Relaxed point defects in LiTeBrO2 (P21/m)

Each is one defect in a periodic cell, named by the atoms that it adds and removes. Nearby atoms may have rearranged, and its site needn't be the most stable one. Unless it was free, the lattice is the bulk crystal's, which may come from another functional.

One interstitial H atom (Br10HLi10O20Te10, charge +1), loosely relaxed in r2SCAN+rVV10:
51
Lattice="-6.4961 0 7.2337 -5.5826 -3.9898 -6.9473 6.0394 -7.9796 -0.1432" pbc="T T T"
O 0.08 -10.977 -6.544
Br -2.603 -6.993 -4.968
O 0.292 -8.967 -4.657
O -5.763 -5.01 -4.522
Li 0.852 -10.968 -4.314
Li -5.081 -7.025 -4.134
Li -0.447 -8.749 -2.877
Li -0.458 -4.993 -2.817
Li -6.464 -5.207 -2.724
O 0.226 -6.955 -2.415
O -5.815 -7.022 -2.276
O -6.06 -2.988 -2.258
Br 3.054 -8.992 -2.127
Br -2.858 -8.985 -1.952
Br -2.978 -4.967 -1.974
H -7.02 -2.999 -2.042
Br -8.892 -4.989 -1.872
Te 1.202 -6.992 -0.846
Te 1.146 -3.006 -0.835
Te -4.873 -10.956 -0.683
Te -4.875 -6.974 -0.685
Te -4.921 -2.991 -0.561
O 0.436 -8.983 -0.49
O 0.476 -4.99 -0.499
O -5.62 -4.981 -0.363
O -5.56 -8.977 -0.343
O -0.388 -6.976 0.526
O -0.398 -2.993 0.525
O -6.442 -6.983 0.664
O -6.492 -2.993 0.661
Te -1.088 -5.01 0.825
Te -1.087 -0.989 0.814
Te -1.153 -8.917 0.877
Te -7.15 -8.972 0.989
Te -7.208 -5.034 1.008
Br -3.323 -2.993 1.933
Br 2.967 -6.969 1.957
Br -3.068 -6.978 2.12
Br -9.132 -2.997 2.253
O -0.177 -4.981 2.43
O -0.192 -8.962 2.45
O -6.241 -4.993 2.578
Li 0.481 -6.982 2.858
Li -5.533 -6.943 2.973
Li -5.685 -2.993 2.996
Li -0.904 -8.957 4.288
Li -0.877 -5.007 4.272
O -0.25 -6.968 4.687
O -6.327 -2.998 4.834
Br -3.374 -4.979 5.098
O -6.035 -0.992 6.715

One interstitial H atom (Br10HLi10O20Te10, charge -1), loosely relaxed in r2SCAN+rVV10:
51
Lattice="-6.4961 0 7.2337 -5.5826 -3.9898 -6.9473 6.0394 -7.9796 -0.1432" pbc="T T T"
O -0.016 -10.975 -6.517
Br -2.655 -6.938 -4.964
O 0.313 -8.91 -4.665
O -5.667 -5.023 -4.531
Li 0.683 -10.966 -4.255
Li -5.107 -6.999 -4.081
H -1.535 -10.99 -3.056
O -0.597 -10.994 -2.826
Li -0.459 -9.044 -2.78
Li -0.331 -4.966 -2.832
Li -6.467 -4.964 -2.657
O 0.142 -6.978 -2.431
O -5.816 -6.963 -2.246
Br 3.227 -8.979 -2.093
Br -2.822 -4.976 -1.963
Br -2.996 -8.954 -1.949
Br -9.041 -4.992 -1.704
Te 1.068 -6.984 -0.824
Te -4.38 -2.978 -0.83
Te 1.145 -2.992 -0.805
Te -4.962 -10.974 -0.629
Te -4.905 -6.983 -0.636
O 0.508 -8.967 -0.515
O 0.386 -4.974 -0.513
O -5.658 -8.983 -0.35
O -5.469 -4.993 -0.325
O -0.492 -6.982 0.46
O -0.447 -3.006 0.533
O -6.487 -6.969 0.632
Te -0.997 -9.119 0.831
Te -1.155 -5.011 0.878
O -6.216 -2.981 0.868
Te -1.14 -1.063 0.908
Te -7.184 -8.918 1.019
Te -6.994 -4.833 0.985
Br 2.728 -7.006 1.844
Br -3.098 -6.994 2.164
Br -9.157 -2.989 2.283
O -0.111 -8.925 2.447
O -0.149 -5.04 2.43
Br -2.784 -2.986 2.525
O -6.103 -5.018 2.597
Li 0.396 -6.985 2.879
Li -5.407 -2.981 2.94
Li -5.602 -6.974 2.996
Li -0.896 -4.941 4.275
Li -6.834 -1.023 4.414
O -0.309 -6.989 4.717
O -6.248 -2.995 4.806
Br -3.346 -4.997 5.222
O -6.12 -1.011 6.734

One interstitial H atom (Br10HLi10O20Te10, charge -3), loosely relaxed in r2SCAN+rVV10:
51
Lattice="-6.4961 0 7.2337 -5.5826 -3.9898 -6.9473 6.0394 -7.9796 -0.1432" pbc="T T T"
O -0.01 -11.003 -6.472
Te -0.748 -9.016 -6.169
Br -2.973 -7.219 -5.177
O 0.219 -9.033 -4.583
O -5.842 -4.981 -4.515
Li -5.115 -3.043 -4.168
Li -5.39 -6.995 -4.147
Li -0.392 -5.017 -2.79
Li 0.052 -9.24 -2.586
Li -6.108 -4.778 -2.487
O 0.252 -6.986 -2.433
O -5.946 -7.055 -2.269
O -5.183 -3.046 -2.295
Br 3.381 -8.166 -2.226
Br -2.698 -5.852 -2.161
Br -2.897 -9.245 -1.854
Br -8.992 -4.908 -1.699
H -2.505 -3.032 -1.712
Te 1.003 -7.012 -0.751
Te -3.904 -3.039 -0.792
Te 0.996 -2.975 -0.849
Te -4.911 -10.952 -0.658
Te -5.091 -6.941 -0.626
O 0.25 -4.914 -0.595
O 0.248 -8.868 -0.528
O -5.893 -5.111 -0.424
O -5.706 -9.037 -0.323
O -0.582 -6.876 0.545
O -0.565 -2.937 0.5
Te -1.137 -9.11 0.848
O -6.597 -7.094 0.773
Te -1.328 -4.993 0.783
Te -1.246 -0.96 0.85
Te -7.201 -4.843 1.027
O -6.493 -2.995 0.963
Br -3.303 -6.775 1.984
Br 2.8 -7.052 2.054
O -0.182 -8.876 2.431
O -0.372 -4.968 2.39
Br -3.021 -2.919 2.422
Br -9.23 -2.968 2.493
O -6.224 -5.048 2.597
Li 0.292 -6.914 2.755
Li -5.605 -2.979 2.907
Li -5.716 -7.004 2.954
Li -0.838 -8.924 4.276
Li -0.981 -4.968 4.271
O -0.197 -6.913 4.658
O -6.396 -2.954 4.744
Br -3.408 -4.779 5.286
O -6.214 -0.967 6.66

One interstitial H atom (Br10HLi10O20Te10, charge -2, atomic moments summing to 0.7 μB), loosely relaxed in r2SCAN+rVV10:
51
Lattice="-6.4961 0 7.2337 -5.5826 -3.9898 -6.9473 6.0394 -7.9796 -0.1432" pbc="T T T"
O 0.019 -11 -6.444
Te -0.786 -8.983 -6.202
Br -2.865 -7.136 -5.062
O 0.175 -8.957 -4.615
O -5.809 -5.033 -4.491
Li 0.764 -10.972 -4.399
Li -5.282 -6.99 -4.08
Li -0.32 -5.028 -2.762
Li -0.313 -9.11 -2.656
Li -6.389 -4.887 -2.564
H -3.013 -2.983 -2.468
O 0.245 -7.02 -2.366
O -5.618 -3.011 -2.383
O -5.923 -6.994 -2.242
Br 3.436 -8.265 -2.071
Br -2.642 -5.711 -1.984
Br -2.869 -9.163 -1.844
Br -8.951 -4.962 -1.71
Te -4.098 -3.018 -1.227
Te 1.052 -2.992 -0.813
Te 1.053 -7.007 -0.702
Te -4.914 -10.95 -0.632
Te -5.06 -6.965 -0.6
O 0.33 -4.94 -0.512
O -5.732 -9.04 -0.357
O 0.385 -8.893 -0.438
O -5.704 -5.076 -0.323
O -0.54 -2.958 0.483
O -0.493 -6.895 0.624
O -6.619 -7.073 0.69
Te -1.051 -9.122 0.897
Te -1.24 -5.003 0.868
Te -1.195 -0.984 0.874
Te -7.119 -4.837 1.035
O -6.415 -2.997 1.033
Br 2.871 -7.041 2.079
Br -3.247 -6.876 2.075
Br -3.093 -2.937 2.23
Br -9.315 -2.959 2.379
O -0.133 -8.899 2.497
O -0.282 -4.946 2.46
O -6.207 -5.087 2.633
Li 0.365 -6.942 2.81
Li -5.68 -7.017 3.012
Li -5.561 -2.987 2.967
Li -0.926 -4.964 4.332
Li -6.804 -0.95 4.462
O -0.206 -6.947 4.685
O -6.374 -2.98 4.804
Br -3.415 -4.816 5.179
O -6.139 -0.975 6.72

One interstitial H atom (Br10HLi10O20Te10, atomic moments summing to 0.7 μB), loosely relaxed in r2SCAN+rVV10:
51
Lattice="-6.4961 0 7.2337 -5.5826 -3.9898 -6.9473 6.0394 -7.9796 -0.1432" pbc="T T T"
O 0.018 -10.973 -6.552
Br -2.622 -6.977 -4.948
O 0.29 -8.944 -4.676
O -5.73 -4.995 -4.525
Li 0.69 -10.963 -4.29
Li -5.087 -7.024 -4.112
Li -0.476 -8.83 -2.875
Li -0.404 -4.954 -2.843
Li -6.509 -5.119 -2.73
O 0.2 -6.943 -2.435
O -6.319 -2.989 -2.413
H -1.217 -10.951 -2.281
O -5.826 -6.993 -2.277
Br 3.145 -8.972 -2.088
Br -2.915 -8.972 -1.964
Br -2.876 -4.982 -1.915
Br -8.955 -4.976 -1.796
Te 1.14 -6.98 -0.84
Te 1.153 -3.01 -0.809
Te -4.932 -10.983 -0.66
Te -4.901 -6.969 -0.675
Te -4.752 -2.98 -0.675
O 0.441 -8.976 -0.542
O 0.458 -4.985 -0.492
O -5.619 -8.977 -0.375
O -5.584 -4.984 -0.377
O -0.41 -6.986 0.509
O -0.398 -3.004 0.537
O -6.494 -2.987 0.595
O -6.454 -6.975 0.656
Te -1.104 -9.019 0.831
Te -1.109 -5.016 0.873
Te -1.124 -1.034 0.857
Te -7.169 -8.938 0.981
Te -7.142 -4.92 0.977
Br 2.902 -6.998 1.938
Br -3.079 -6.981 2.141
Br -9.149 -2.996 2.271
Br -2.939 -2.997 2.273
O -0.134 -9.015 2.408
O -0.131 -5.024 2.441
O -6.166 -4.935 2.55
Li 0.471 -7.007 2.85
Li -5.559 -6.932 2.954
Li -5.489 -2.985 2.994
Li -0.874 -5.001 4.272
Li -6.901 -1.026 4.402
O -0.277 -7.006 4.687
O -6.27 -2.998 4.825
Br -3.356 -5.006 5.157
O -6.062 -1.005 6.736
